Relaxed structures from a DFT study of a free-standing (110) film of 8 cation layers cut from polar orthorhombic (Pca21) HfO2; polar axis c, with 3 × (O added as a peroxide) on each face per 36 Å² cell

They can include metastable forms, forms that only their symmetry keeps from distorting, and reference structures, such as a clean host or a free molecule. Many lattices were held, and may come from another functional. Learned potentials proposed many of the starting structures, and made any amorphous part.

A film (16 Hf and 38 O atoms), relaxed in r2SCAN+rVV10:
54
Lattice="5.0381 0 0 0 7.2419 0 0 0 29.3" pbc="T T F"
O 1.878 2.228 6.979
O 2.113 0.865 7.317
O 4.566 4.429 7.895
O 4.568 5.88 7.987
O 4.543 1.188 8.348
Hf 1.332 3.485 8.401
O 2.158 5.288 8.466
Hf 1.142 7.011 8.641
O 0.531 1.742 9.292
O 2.919 3.093 9.648
Hf 3.735 5.102 9.887
O 2.468 7.092 10.291
Hf 3.767 1.422 10.37
O 0.443 4.065 10.365
O 4.98 6.794 10.48
O 3.02 4.692 11.805
O 0.005 1.768 11.907
O 2.496 1.879 12.043
Hf 1.248 0.03 12.124
Hf 1.253 3.597 12.179
O 0.576 5.482 12.781
O 3.097 7 13.148
Hf 3.768 1.705 13.732
Hf 3.758 5.193 13.778
O 5.031 3.37 13.935
O 0.55 0.618 14.035
O 2.514 3.508 14.048
O 3.045 1.137 15.522
O 4.998 5.526 15.466
O 2.489 5.648 15.569
Hf 1.229 3.827 15.705
Hf 1.224 0.069 15.858
O 0.523 2.027 16.359
O 3.044 3.512 16.801
Hf 3.746 5.445 17.296
Hf 3.747 1.723 17.452
O 0.541 4.401 17.634
O 4.989 7.141 17.559
O 2.48 0.001 17.673
O 3.068 4.919 19.137
O 2.478 2.14 19.204
O 4.993 2.064 19.154
Hf 1.216 0.354 19.301
Hf 1.283 3.848 19.457
O 0.527 5.789 19.907
O 2.871 0.006 20.437
Hf 3.702 1.835 21.006
Hf 3.911 5.55 21.027
O 5.032 3.592 21.112
O 0.435 0.846 21.317
O 2.557 3.882 21.257
O 4.541 0.145 22.221
O 2.567 2.865 22.321
O 0.02 4.46 22.297

A film (16 Hf and 38 O atoms), relaxed in r2SCAN+rVV10:
54
Lattice="5.0381 0 0 0 7.2419 0 0 0 29.1" pbc="T T F"
O 2.546 4.553 7.017
O 0.06 6.15 6.997
O 2.032 1.627 7.096
O 2.965 0.927 8
O 0.046 5.13 8.058
O 2.521 5.422 8.201
Hf 1.401 3.462 8.288
Hf 1.194 7.181 8.312
O 0.361 1.766 8.88
O 3.055 3.224 9.409
Hf 3.812 5.169 9.852
Hf 3.746 1.419 10.02
O 5.008 6.875 10.113
O 0.555 4.093 10.178
O 2.483 6.952 10.162
O 5.012 1.77 11.648
O 3.068 4.615 11.674
O 2.485 1.874 11.762
Hf 1.24 0.052 11.871
Hf 1.241 3.565 12.012
O 0.542 5.5 12.512
O 3.068 6.992 12.94
Hf 3.757 1.694 13.474
Hf 3.756 5.191 13.592
O 5.021 3.371 13.739
O 0.55 0.638 13.806
O 2.502 3.483 13.849
O 3.069 1.135 15.294
O 5.02 5.532 15.252
O 2.502 5.644 15.36
Hf 1.237 3.823 15.508
Hf 1.239 0.079 15.626
O 0.549 2.022 16.158
O 3.062 3.514 16.586
Hf 3.76 5.45 17.087
Hf 3.759 1.72 17.229
O 5.005 7.141 17.337
O 0.55 4.4 17.426
O 2.494 0.003 17.452
O 5.002 2.063 18.939
O 3.076 4.922 18.922
O 2.489 2.141 18.985
Hf 1.227 0.355 19.08
Hf 1.294 3.846 19.248
O 0.536 5.791 19.69
O 2.881 0.007 20.218
Hf 3.713 1.834 20.788
Hf 3.922 5.553 20.811
O 0.003 3.594 20.899
O 2.567 3.884 21.042
O 0.449 0.848 21.101
O 4.553 0.146 22.002
O 2.579 2.864 22.103
O 0.028 4.462 22.083

A film (16 Hf and 38 O atoms), relaxed in r2SCAN+rVV10:
54
Lattice="5.0381 0 0 0 7.2419 0 0 0 29.5" pbc="T T F"
O 2.544 4.558 7.029
O 0.055 6.154 7.004
O 2.026 1.633 7.103
O 2.959 0.932 8.008
O 0.043 5.136 8.068
O 2.518 5.426 8.214
Hf 1.397 3.467 8.298
Hf 1.189 7.184 8.319
O 0.356 1.77 8.887
O 3.05 3.229 9.419
Hf 3.807 5.171 9.868
Hf 3.74 1.423 10.024
O 5.003 6.879 10.119
O 0.551 4.097 10.188
O 2.48 6.956 10.172
O 5.002 1.772 11.654
O 3.062 4.621 11.69
O 2.474 1.876 11.768
Hf 1.232 0.053 11.873
Hf 1.233 3.572 12.027
O 0.526 5.506 12.517
O 3.043 6.992 12.971
Hf 3.746 1.706 13.472
Hf 3.756 5.191 13.619
O 5.016 3.366 13.749
O 0.525 0.635 13.805
O 2.49 3.493 13.859
O 3.064 1.164 15.3
O 0.008 5.502 15.265
O 2.525 5.652 15.397
Hf 1.245 3.817 15.546
Hf 1.256 0.075 15.59
O 0.57 2.017 16.177
O 3.084 3.534 16.563
Hf 3.793 5.427 17.133
Hf 3.759 1.745 17.216
O 5.008 7.146 17.244
O 2.525 0.01 17.458
O 0.494 4.297 17.496
O 2.432 2.187 18.863
O 2.939 5.001 18.937
Hf 1.22 0.338 18.97
O 4.929 1.892 19.1
Hf 1.256 3.896 19.407
O 0.326 5.867 19.563
O 2.533 0.091 20.45
Hf 3.616 1.831 20.787
O 4.603 3.711 20.813
Hf 3.778 5.718 20.822
O 2.047 3.105 21.33
O 2.002 4.56 21.278
O 4.902 0.245 21.435
O 4.57 4.384 22.13
O 4.08 0.911 22.496

A film (16 Hf and 38 O atoms), relaxed in r2SCAN+rVV10:
54
Lattice="5.0381 0 0 0 7.2419 0 0 0 29.4" pbc="T T F"
O 1.905 2.21 7.006
O 2.142 0.847 7.344
O 4.59 4.413 7.922
O 4.591 5.864 8.012
O 4.573 1.173 8.372
Hf 1.355 3.467 8.428
O 2.183 5.269 8.491
Hf 1.168 6.992 8.664
O 0.561 1.722 9.32
O 2.946 3.075 9.67
Hf 3.759 5.083 9.914
O 2.495 7.071 10.315
Hf 3.79 1.403 10.39
O 0.468 4.048 10.392
O 5.006 6.775 10.503
O 3.044 4.671 11.834
O 0.023 1.751 11.93
Hf 1.271 0.009 12.145
O 2.514 1.86 12.061
Hf 1.273 3.581 12.211
O 0.595 5.465 12.809
O 3.114 6.979 13.174
Hf 3.787 1.693 13.742
Hf 3.781 5.171 13.812
O 0.012 3.35 13.968
O 0.565 0.599 14.055
O 2.528 3.49 14.072
O 3.068 1.12 15.532
O 5.038 5.493 15.504
O 2.528 5.633 15.597
Hf 1.261 3.808 15.756
Hf 1.256 0.04 15.861
O 0.571 2.005 16.397
O 3.111 3.507 16.777
Hf 3.792 5.41 17.338
Hf 3.757 1.712 17.436
O 5.006 7.132 17.543
O 0.583 4.361 17.718
O 2.507 7.212 17.689
O 2.474 2.156 19.123
O 4.958 2.01 19.21
O 3.08 4.888 19.166
Hf 1.207 0.362 19.252
Hf 1.324 3.882 19.61
O 0.476 5.851 19.913
O 2.817 0.021 20.434
Hf 3.713 1.784 20.935
O 4.744 3.663 21.07
Hf 3.873 5.624 21.06
O 0.494 0.921 21.398
O 2.145 4.498 21.51
O 2.219 3.057 21.593
O 4.509 0.221 22.208
O 4.717 4.32 22.394
